Relaxed structures from a DFT study of an O vacancy near the interface of SiO2 on Si3N4

They can include metastable forms and reference structures, such as a clean host or a free molecule. Learned potentials proposed many of the starting structures, and made any amorphous part.

A periodic cell (H11N81O74Si97, charge +1, net moment 1 μB), relaxed in r2SCAN:
263
Lattice="11.3 0 0 0 11.3 0 0.0291 0.0511 25.4063" pbc="T T T"
O 6.311 10.139 0.13
Si 6.878 8.619 0.229
N 1.809 6.475 0.328
Si 3.216 9.731 0.29
O 10.51 10.586 0.31
O 9.013 5.882 0.369
N 10.725 7.868 0.424
Si 9.652 2.245 0.664
O 4.996 5.934 0.793
N 4.195 8.367 0.809
O 11.087 2.96 0.945
N 1.678 9.271 0.866
Si 1.157 2.023 1.051
Si 6.121 4.805 1.063
N 3.779 11.145 1.079
N 8.307 3.079 1.243
Si 3.485 3.83 1.31
Si 5.509 10.908 1.265
Si 10.029 6.611 1.391
N 6.264 1.038 1.595
O 2.559 2.544 1.672
N 5.095 3.516 1.715
N 9.278 0.866 1.836
N 6.645 7.968 1.833
Si 1.556 6.143 1.949
Si 10.637 11.117 1.864
Si 7.776 1.582 2.038
N 11.23 5.522 1.993
N 0.673 0.894 2.22
N 2.737 4.969 2.329
N 7.122 5.273 2.416
Si 5.04 8.416 2.365
Si 1.32 9.197 2.563
Si 5.526 2.158 2.709
Si 8.046 3.876 2.741
N 5.215 10.056 2.793
Si 7.415 6.911 2.925
N 9.166 7.078 2.919
H 10.282 9.05 2.915
N 10.992 9.772 2.853
Si 3.766 11.022 2.875
N 1.506 7.55 3.065
N 7.097 2.541 3.385
Si 11 4.637 3.436
H 3.697 6.843 3.472
N 2.391 10.191 3.507
N 4.316 1.269 3.625
N 0.888 3.446 3.748
N 9.486 3.891 3.697
N 4.452 7.477 3.696
Si 0.713 1.712 3.828
Si 2.404 4.253 3.842
H 9.695 1.549 3.868
N 10.468 1.333 4.477
N 11.198 6.011 4.648
Si 9.71 6.757 4.553
N 6.886 7.248 4.602
N 2.455 5.681 4.725
Si 1.388 6.937 4.712
N 1.961 1.154 4.905
N 3.448 3.528 4.99
Si 3.536 1.864 5.099
Si 1.906 10.723 5.093
H 7.409 2.397 5.201
Si 5.273 7.173 5.173
N 8.562 5.533 5.284
Si 9.057 3.906 5.393
N 0.344 10.41 5.679
Si 10.299 0.316 5.784
N 9.288 7.806 5.864
N 8.058 2.666 5.953
Si 3.326 4.988 5.961
N 4.888 5.658 6.045
Si 7.835 6.854 5.995
N 1.883 7.721 6.198
N 3.101 10.158 6.229
H 10.933 4.908 6.271
N 8.932 10.702 6.292
H 5.58 10.676 6.431
N 5.109 8.275 6.543
N 10.223 4.249 6.591
N 4.2 1.539 6.674
Si 3.388 8.538 6.781
Si 9.319 9.115 6.921
Si 4.308 11.14 6.973
N 10.762 0.876 7.304
N 2.285 5.191 7.36
N 7.024 6.565 7.445
Si 0.386 10.659 7.381
Si 5.806 5.277 7.466
Si 7.468 2.488 7.558
N 6.075 3.552 7.652
Si 1.848 6.823 7.732
N 7.728 9.178 7.779
Si 8.009 10.921 7.788
N 6.812 0.879 7.931
Si 6.353 8.159 7.886
N 10.775 9.318 7.962
Si 4.675 2.558 8.077
N 1.652 0.234 8.155
N 0.567 3.197 8.234
Si 10.239 3.825 8.248
N 3.198 7.707 8.311
Si 0.544 1.515 8.411
N 8.93 2.744 8.506
Si 1.962 4.093 8.618
N 4.237 10.854 8.703
N 3.248 3.085 8.852
N 4.911 5.555 8.876
N 0.602 6.983 8.929
N 8.9 11.224 9.229
Si 5.678 0.39 9.254
Si 0.252 8.632 9.311
Si 2.612 10.978 9.447
N 10.203 4.926 9.543
Si 4.309 7.04 9.46
N 5.633 8.174 9.487
Si 9.429 1.52 9.631
H 5.275 4.998 9.643
N 5.1 1.885 9.698
N 1.705 9.561 9.873
N 11.123 1.342 9.986
N 1.694 4.842 10.148
H 9.349 4.917 10.085
Si 0.246 5.778 10.189
N 6.498 10.69 10.322
Si 3.566 2.31 10.401
N 2.434 1.003 10.677
Si 8.082 11.24 10.734
N 10.896 8.712 10.891
Si 5.889 9.178 10.871
N 8.498 1.641 11.041
N 3.844 6.52 11.04
H 8.784 7.079 11.021
Si 2.914 5.038 11.345
Si 0.68 0.917 11.409
Si 1.165 9.242 11.474
N 3.648 3.485 11.679
N 11.152 6.275 11.818
Si 9.954 7.567 11.765
O 7.078 8.794 11.942
N 4.479 9.206 11.921
Si 3.756 7.674 12.325
N 0.942 10.708 12.278
N 8.741 10.819 12.288
N 2.023 8.03 12.395
Si 9.147 1.242 12.568
N 10.881 1.715 12.655
O 2.184 5.401 12.764
Si 1.134 6.63 12.927
O 5.511 4.755 12.95
Si 7.463 9.982 13.037
N 6.102 11.102 13.052
Si 4.466 3.516 13.247
N 9.589 8.158 13.327
Si 4.618 10.281 13.333
O 3.251 11.142 13.53
O 5.407 2.273 13.627
H 10.19 8.941 13.573
O 8.061 1.687 13.724
N 4.618 7.082 13.761
Si 1.687 10.752 13.816
Si 5.955 5.971 13.927
O 7.409 6.755 13.895
Si 6.521 1.182 13.992
Si 0.276 2.006 14.223
O 3.387 3.624 14.494
O 0.816 6.877 14.506
Si 8.381 7.934 14.529
O 0.888 0.547 14.648
O 1.493 9.414 14.669
N 7.568 9.453 14.671
N 4.844 9.573 14.91
O 10.338 2.292 15.231
Si 2.058 3.131 15.333
O 6.127 5.164 15.332
Si 4.493 7.948 15.259
O 6.397 0.546 15.497
Si 1.503 8.014 15.463
Si 6.286 10.204 15.655
O 3.026 7.646 15.846
O 9.09 7.74 15.963
O 2.42 1.81 16.271
O 1.369 4.266 16.343
O 5.605 7.413 16.337
Si 6.28 5.972 16.727
Si 10.231 1.992 16.819
O 10.434 5.742 16.827
O 0.774 8.21 16.88
O 8.729 1.525 17.115
Si 9.259 6.765 17.242
O 0.06 0.941 17.275
O 7.773 6.096 17.343
O 6.155 9.949 17.257
Si 1.667 0.853 17.396
Si 0.147 4.619 17.396
O 1.947 10.533 17.486
O 10.52 3.33 17.655
O 5.418 5.133 17.762
Si 1.193 9.217 18.1
O 4.654 2.777 18.366
Si 7.955 1.78 18.508
O 7.253 3.243 18.538
Si 5.818 10.762 18.627
O 6.816 0.697 18.706
Si 5.776 3.893 18.724
O 9.645 7.48 18.66
O 11.073 9.679 18.735
O 4.358 0.142 18.752
O 2.233 1.534 18.759
O 0.63 5.094 18.856
Si 3.806 1.623 19.129
O 2.081 8.365 19.183
Si 9.959 8.82 19.54
O 9.037 1.491 19.67
O 8.544 9.56 19.764
O 6.016 9.833 19.946
O 5.736 4.585 20.181
O 3.845 6.545 20.206
Si 0.745 4.952 20.464
Si 2.506 7.445 20.467
O 3.928 2.09 20.673
O 1.842 3.788 20.708
O 1.317 6.415 20.921
Si 7.362 9.836 20.852
O 10.59 8.722 21.048
Si 4.842 5.588 21.079
Si 8.964 0.984 21.205
O 10.655 4.529 21.254
Si 3.136 3.225 21.501
O 7.665 11.32 21.483
O 10.239 0.056 21.572
O 2.88 8.438 21.708
O 8.957 2.4 22.004
O 3.984 4.531 21.971
O 5.804 6.506 21.981
O 7.269 8.706 22.014
Si 10.833 9.953 22.107
O 1.113 10.256 22.347
Si 10.039 3.54 22.424
O 2.658 2.446 22.812
Si 6.817 7.391 22.864
Si 2.184 9.199 22.939
O 11.275 2.666 22.979
O 8.109 6.492 23.282
O 10.124 9.467 23.48
Si 1.395 2.923 23.661
O 9.333 4.312 23.678
O 1.439 4.606 23.745
O 1.267 8.143 23.776
O 3.679 6.543 23.988
O 3.218 9.816 24.048
Si 8.343 5.354 24.421
N 6.118 7.776 24.389
Si 2.54 5.497 24.554
H 9.58 1.777 24.711
O 1.487 1.87 24.9
O 6.923 4.771 25.01
Si 4.702 7.167 25.118
Si 9.964 9.266 25.064
O 3.364 4.238 25.17
Si 1.08 7.99 25.366
O 8.453 8.879 25.36

A periodic cell (H11N81O74Si97, charge -1, net moment 1 μB), relaxed in r2SCAN:
263
Lattice="11.3 0 0 0 11.3 0 0.0291 0.0511 25.4063" pbc="T T T"
O 6.318 10.159 0.122
Si 6.879 8.636 0.225
O 9.033 5.889 0.339
N 1.805 6.486 0.329
Si 3.223 9.745 0.285
O 10.503 10.601 0.313
N 10.726 7.876 0.406
Si 9.637 2.271 0.686
O 5.003 5.94 0.781
N 4.197 8.38 0.799
O 11.09 2.967 0.93
N 1.682 9.284 0.853
Si 1.157 2.031 1.046
Si 6.137 4.819 1.077
N 3.791 11.162 1.061
N 8.312 3.118 1.291
Si 3.489 3.841 1.305
Si 5.524 10.933 1.265
Si 10.024 6.622 1.393
N 6.284 1.06 1.604
O 2.57 2.546 1.642
N 5.101 3.53 1.708
N 9.273 0.885 1.823
N 6.643 7.981 1.813
Si 10.629 11.14 1.877
N 11.221 5.519 1.992
Si 1.542 6.146 1.952
Si 7.788 1.615 2.079
N 0.684 0.898 2.207
N 2.728 4.972 2.317
N 7.123 5.302 2.423
Si 5.044 8.433 2.363
Si 1.319 9.207 2.559
Si 5.532 2.177 2.715
Si 8.05 3.912 2.808
N 10.994 9.78 2.839
N 5.219 10.075 2.779
Si 7.412 6.946 2.946
N 9.168 7.118 2.885
H 10.284 9.062 2.936
Si 3.767 11.039 2.864
N 1.495 7.558 3.056
N 7.085 2.566 3.415
Si 10.997 4.63 3.452
H 3.646 6.908 3.48
N 2.397 10.202 3.489
N 4.318 1.284 3.607
N 0.898 3.439 3.731
N 9.508 3.859 3.737
N 4.431 7.507 3.685
Si 0.724 1.707 3.832
Si 2.404 4.258 3.839
H 9.743 1.878 4.122
N 10.486 1.285 4.458
Si 9.678 6.735 4.533
N 11.184 6.011 4.633
N 6.855 7.399 4.573
N 2.449 5.691 4.71
Si 1.367 6.937 4.714
N 1.986 1.157 4.89
N 3.461 3.542 4.975
Si 3.552 1.877 5.093
N 8.461 5.565 5.119
Si 1.922 10.729 5.091
Si 5.274 7.231 5.161
H 7.455 2.427 5.278
Si 9.053 4.027 5.469
N 0.36 10.421 5.667
Si 10.313 0.325 5.81
N 9.288 7.802 5.839
Si 3.339 5.01 5.947
Si 7.812 6.864 5.925
N 8.134 2.692 5.997
N 4.904 5.68 6.013
N 1.876 7.724 6.191
N 3.13 10.157 6.199
H 5.632 10.703 6.314
N 8.955 10.697 6.321
H 10.858 5.014 6.42
N 4.247 1.542 6.642
N 5.104 8.297 6.555
N 10.185 4.3 6.672
Si 3.387 8.54 6.784
Si 9.326 9.094 6.91
Si 4.372 11.132 6.912
N 10.779 0.85 7.339
N 2.297 5.187 7.34
Si 5.839 5.284 7.431
N 7.035 6.583 7.401
Si 0.403 10.646 7.379
Si 7.55 2.477 7.608
N 6.138 3.56 7.633
Si 1.84 6.809 7.725
N 7.751 9.175 7.805
Si 8.078 10.913 7.848
N 6.869 0.859 7.927
Si 6.364 8.165 7.881
N 10.79 9.299 7.945
Si 4.736 2.569 8.042
N 1.688 0.205 8.13
N 0.63 3.146 8.23
Si 10.29 3.761 8.26
N 3.187 7.696 8.3
Si 0.574 1.483 8.455
N 8.989 2.67 8.6
Si 1.986 4.066 8.594
N 4.304 10.828 8.633
N 3.319 3.11 8.823
N 4.94 5.563 8.84
N 0.585 6.965 8.91
Si 5.721 0.378 9.223
Si 0.264 8.621 9.3
N 8.915 11.21 9.329
Si 4.308 7.029 9.434
Si 2.677 10.935 9.392
N 5.613 8.181 9.474
N 5.179 1.891 9.646
N 10.221 4.874 9.558
H 5.277 4.988 9.604
Si 9.528 1.479 9.787
N 1.731 9.536 9.852
N 11.222 1.3 10.047
N 1.71 4.854 10.103
H 9.443 4.719 10.183
Si 0.241 5.751 10.168
Si 3.654 2.309 10.352
N 6.476 10.69 10.356
N 2.621 0.94 10.593
Si 8.069 11.227 10.814
N 10.895 8.72 10.875
Si 5.803 9.186 10.865
N 3.841 6.502 11.009
H 8.767 7.113 10.963
N 8.587 1.583 11.204
Si 2.897 5.022 11.309
Si 1.007 1.072 11.428
Si 1.161 9.272 11.458
N 3.667 3.491 11.627
Si 9.937 7.573 11.726
N 11.118 6.267 11.788
N 4.361 9.202 11.904
O 6.916 8.722 11.98
N 0.962 10.749 12.224
Si 3.699 7.639 12.294
N 1.981 8.013 12.387
N 8.55 10.74 12.398
N 0.758 2.196 12.615
O 2.178 5.416 12.722
Si 8.948 1.121 12.841
Si 1.093 6.608 12.896
O 5.527 4.66 12.963
Si 7.253 9.917 13.069
N 5.909 11.039 13.098
Si 4.367 3.506 13.232
N 9.531 8.152 13.294
Si 4.424 10.237 13.354
H 10.074 8.985 13.508
O 3.122 11.158 13.648
O 5.132 2.179 13.697
N 4.596 7.015 13.724
O 7.737 1.663 13.83
Si 11.04 1.676 13.805
Si 1.527 10.793 13.826
Si 5.934 5.909 13.906
O 7.395 6.687 13.899
Si 6.248 1.105 14.066
O 3.293 3.741 14.458
O 0.726 6.861 14.469
Si 8.333 7.911 14.497
O 0.494 0.428 14.626
O 1.425 9.405 14.655
N 7.411 9.367 14.69
N 4.682 9.482 14.918
O 10.568 2.549 15.142
Si 4.398 7.846 15.224
O 6.096 5.125 15.335
Si 1.425 7.995 15.414
O 6.151 0.444 15.565
Si 6.119 10.094 15.665
O 2.928 7.525 15.788
O 9.076 7.764 15.93
Si 2.726 3.401 15.968
O 2.353 1.776 16.128
O 5.505 7.353 16.335
O 1.401 4.319 16.416
Si 10.315 2.106 16.676
Si 6.257 5.954 16.709
O 10.429 5.78 16.812
O 0.751 8.211 16.868
O 8.795 1.62 16.969
O 0.05 1 17.243
Si 9.244 6.795 17.206
Si 1.648 0.87 17.314
O 7.757 6.124 17.309
O 6.045 9.826 17.274
Si 0.146 4.674 17.403
O 1.929 10.55 17.458
O 10.533 3.377 17.643
O 5.456 5.103 17.786
Si 1.19 9.224 18.067
Si 8.022 1.747 18.381
O 4.733 2.744 18.401
O 6.891 0.633 18.516
O 7.308 3.205 18.54
O 9.623 7.502 18.636
Si 5.832 10.744 18.592
O 2.268 1.573 18.656
Si 5.844 3.872 18.74
O 11.084 9.685 18.734
O 4.386 0.144 18.775
O 0.582 5.176 18.873
Si 3.817 1.619 19.114
O 2.094 8.382 19.16
Si 9.963 8.826 19.525
O 9.072 1.417 19.57
O 8.553 9.571 19.759
O 6.033 9.867 19.949
O 5.788 4.583 20.193
O 3.868 6.558 20.178
Si 2.532 7.468 20.447
Si 0.739 5.001 20.466
O 3.875 2.086 20.66
O 1.823 3.815 20.68
Si 7.377 9.856 20.847
O 1.349 6.445 20.932
O 10.588 8.72 21.039
Si 8.998 0.987 21.125
Si 4.862 5.597 21.056
O 10.657 4.584 21.264
O 7.687 0.05 21.451
O 10.26 0.058 21.537
Si 3.109 3.245 21.478
O 2.909 8.457 21.691
O 8.989 2.422 21.89
O 3.982 4.541 21.928
O 5.807 6.527 21.965
O 7.275 8.727 22.01
Si 10.843 9.955 22.094
O 1.127 10.251 22.321
Si 10.034 3.56 22.398
O 2.64 2.479 22.798
Si 6.816 7.41 22.862
Si 2.2 9.203 22.93
O 11.267 2.693 22.966
O 8.104 6.503 23.269
O 10.143 9.492 23.474
O 9.291 4.306 23.639
Si 1.383 2.948 23.663
O 1.434 4.629 23.742
O 1.284 8.148 23.766
O 3.68 6.553 23.985
O 3.225 9.832 24.036
Si 8.338 5.364 24.414
N 6.112 7.796 24.377
Si 2.539 5.513 24.561
H 9.539 1.838 24.72
O 1.48 1.883 24.885
O 6.924 4.781 25.008
Si 4.705 7.178 25.119
Si 9.969 9.283 25.064
O 3.363 4.248 25.161
O 8.45 8.887 25.318
Si 1.082 8.003 25.361

A periodic cell (H11N81O74Si97, charge -1, net moment 1 μB), relaxed in r2SCAN:
263
Lattice="11.3 0 0 0 11.3 0 0.0291 0.0511 25.4063" pbc="T T T"
O 6.318 10.158 0.121
Si 6.879 8.634 0.223
O 9.028 5.895 0.342
N 1.805 6.484 0.327
Si 3.224 9.746 0.286
O 10.505 10.6 0.312
N 10.727 7.877 0.406
Si 9.64 2.269 0.684
O 5.003 5.941 0.783
N 4.198 8.381 0.799
O 11.094 2.965 0.925
N 1.684 9.283 0.855
Si 1.161 2.028 1.042
Si 6.137 4.819 1.079
N 3.793 11.163 1.063
N 8.316 3.118 1.292
Si 3.491 3.84 1.306
Si 5.526 10.932 1.265
Si 10.025 6.623 1.394
N 6.286 1.059 1.604
O 2.572 2.545 1.643
N 5.102 3.529 1.712
N 9.275 0.883 1.822
N 6.644 7.98 1.813
Si 10.632 11.139 1.876
N 11.221 5.518 1.991
Si 1.542 6.145 1.951
Si 7.791 1.615 2.078
N 0.687 0.897 2.206
N 2.729 4.971 2.317
N 7.125 5.301 2.425
Si 5.046 8.432 2.362
Si 1.321 9.206 2.56
Si 5.535 2.176 2.716
Si 8.052 3.911 2.808
N 10.997 9.78 2.84
N 5.222 10.074 2.78
Si 7.414 6.946 2.945
N 9.17 7.119 2.886
H 10.286 9.062 2.937
Si 3.771 11.038 2.865
N 1.496 7.556 3.057
N 7.089 2.565 3.415
Si 10.999 4.629 3.451
H 3.647 6.908 3.479
N 2.4 10.2 3.49
N 4.322 1.282 3.609
N 0.9 3.438 3.731
N 9.51 3.858 3.738
N 4.433 7.506 3.685
Si 0.727 1.706 3.83
Si 2.406 4.258 3.84
H 9.746 1.875 4.119
N 10.489 1.283 4.457
Si 9.681 6.733 4.534
N 11.186 6.01 4.633
N 6.857 7.398 4.573
N 2.451 5.689 4.712
Si 1.37 6.936 4.714
N 1.989 1.156 4.89
N 3.464 3.541 4.976
Si 3.554 1.877 5.094
N 8.464 5.564 5.12
Si 1.926 10.728 5.091
Si 5.276 7.229 5.161
H 7.456 2.43 5.278
Si 9.057 4.026 5.47
N 0.364 10.418 5.666
Si 10.317 0.323 5.808
N 9.292 7.8 5.84
Si 3.342 5.008 5.949
Si 7.815 6.864 5.925
N 8.136 2.692 5.997
N 4.907 5.679 6.014
N 1.88 7.722 6.192
N 3.133 10.156 6.2
H 5.634 10.704 6.313
N 8.96 10.695 6.32
H 10.864 5.011 6.42
N 4.247 1.543 6.646
N 5.107 8.296 6.556
N 10.19 4.299 6.673
Si 3.389 8.539 6.785
Si 9.33 9.092 6.911
Si 4.375 11.132 6.913
N 10.785 0.849 7.336
N 2.303 5.184 7.344
Si 5.842 5.283 7.433
N 7.038 6.581 7.402
Si 0.407 10.645 7.379
Si 7.554 2.476 7.608
N 6.141 3.559 7.635
Si 1.845 6.806 7.726
N 7.754 9.173 7.803
Si 8.079 10.911 7.844
N 6.872 0.859 7.927
Si 6.367 8.163 7.881
N 10.795 9.297 7.945
Si 4.74 2.569 8.047
N 1.693 0.203 8.129
N 0.636 3.145 8.233
Si 10.294 3.761 8.261
N 3.191 7.695 8.301
Si 0.579 1.482 8.452
N 8.994 2.669 8.599
Si 1.992 4.065 8.6
N 4.308 10.828 8.634
N 3.326 3.111 8.834
N 4.944 5.562 8.842
N 0.591 6.963 8.913
Si 5.726 0.377 9.224
Si 0.27 8.62 9.301
N 8.92 11.206 9.323
Si 4.311 7.026 9.435
Si 2.683 10.935 9.391
N 5.616 8.178 9.474
N 10.226 4.872 9.561
H 5.283 4.988 9.606
N 5.185 1.89 9.652
Si 9.532 1.474 9.781
N 1.738 9.536 9.853
N 11.225 1.293 10.042
N 1.715 4.851 10.112
H 9.449 4.716 10.187
Si 0.246 5.75 10.173
Si 3.664 2.311 10.363
N 6.482 10.686 10.352
N 2.626 0.941 10.595
Si 8.074 11.22 10.808
N 10.903 8.719 10.876
Si 5.809 9.183 10.864
N 3.843 6.5 11.012
H 8.775 7.113 10.972
N 8.59 1.576 11.198
Si 2.903 5.02 11.318
Si 1.01 1.067 11.418
Si 1.169 9.27 11.458
N 3.677 3.494 11.643
Si 9.946 7.575 11.731
N 11.126 6.267 11.793
N 4.366 9.202 11.901
O 6.921 8.717 11.979
N 0.965 10.75 12.224
Si 3.709 7.639 12.295
N 1.99 8.013 12.391
N 8.558 10.731 12.39
N 0.748 2.203 12.595
O 2.182 5.409 12.735
Si 8.957 1.11 12.832
Si 1.1 6.61 12.9
O 5.566 4.67 12.951
Si 7.261 9.911 13.068
N 5.92 11.033 13.093
Si 4.412 3.521 13.24
N 9.548 8.16 13.298
Si 4.433 10.237 13.352
H 10.088 8.997 13.504
O 5.163 2.172 13.649
O 3.127 11.157 13.646
N 4.61 7.014 13.721
O 7.757 1.648 13.833
Si 11.038 1.68 13.797
Si 1.533 10.79 13.825
Si 5.96 5.918 13.901
O 7.416 6.7 13.89
Si 6.263 1.099 14.059
O 3.426 3.766 14.541
O 0.737 6.857 14.475
Si 8.35 7.918 14.502
O 0.512 0.447 14.618
O 1.413 9.407 14.655
N 7.423 9.372 14.693
N 4.691 9.483 14.913
O 10.499 2.528 15.133
Si 4.41 7.847 15.22
Si 2.079 3.217 15.339
O 6.133 5.132 15.326
Si 1.433 7.997 15.418
O 6.156 0.447 15.559
Si 6.124 10.098 15.665
O 2.938 7.538 15.785
O 9.09 7.764 15.934
O 2.393 1.779 16.152
O 5.527 7.361 16.323
O 1.47 4.311 16.477
Si 10.283 2.102 16.68
Si 6.275 5.96 16.701
O 10.454 5.782 16.807
O 0.756 8.211 16.87
O 8.77 1.621 16.986
O 0.041 1.006 17.22
Si 9.261 6.788 17.206
Si 1.642 0.879 17.31
O 7.773 6.118 17.309
O 6.037 9.836 17.275
Si 0.168 4.67 17.405
O 1.917 10.556 17.452
O 10.53 3.383 17.624
O 5.447 5.124 17.768
Si 1.182 9.232 18.067
O 4.673 2.779 18.347
Si 7.995 1.756 18.396
O 6.877 0.635 18.534
O 7.266 3.207 18.536
O 9.631 7.498 18.638
Si 5.812 10.752 18.593
O 2.234 1.567 18.669
Si 5.802 3.881 18.717
O 11.07 9.692 18.726
O 4.372 0.165 18.761
O 0.568 5.176 18.884
Si 3.791 1.641 19.087
O 2.081 8.393 19.166
Si 9.956 8.828 19.522
O 9.052 1.441 19.582
O 8.54 9.565 19.753
O 6.015 9.872 19.95
O 5.749 4.582 20.175
O 3.853 6.566 20.182
Si 0.73 5.005 20.474
Si 2.519 7.476 20.45
O 3.88 2.112 20.634
O 1.814 3.822 20.688
Si 7.364 9.855 20.842
O 1.336 6.453 20.937
O 10.582 8.728 21.036
Si 8.985 0.992 21.133
Si 4.847 5.601 21.054
O 10.649 4.585 21.274
O 7.679 0.047 21.45
O 10.251 0.063 21.535
Si 3.107 3.251 21.472
O 2.902 8.465 21.694
O 8.981 2.421 21.909
O 3.971 4.549 21.936
O 5.805 6.521 21.959
O 7.266 8.725 22.005
Si 10.836 9.961 22.092
O 1.119 10.258 22.325
Si 10.032 3.558 22.407
O 2.641 2.471 22.786
Si 6.812 7.407 22.857
Si 2.194 9.21 22.932
O 11.267 2.689 22.969
O 8.099 6.499 23.267
O 10.137 9.493 23.472
Si 1.388 2.942 23.657
O 9.295 4.307 23.651
O 1.44 4.623 23.74
O 1.281 8.153 23.768
O 3.68 6.553 23.986
O 3.222 9.837 24.037
Si 8.335 5.365 24.417
N 6.112 7.794 24.375
Si 2.541 5.51 24.56
H 9.54 1.835 24.72
O 1.488 1.881 24.883
O 6.923 4.781 25.01
Si 4.705 7.177 25.119
Si 9.969 9.282 25.063
O 3.366 4.248 25.162
O 8.45 8.887 25.32
Si 1.083 8.003 25.362
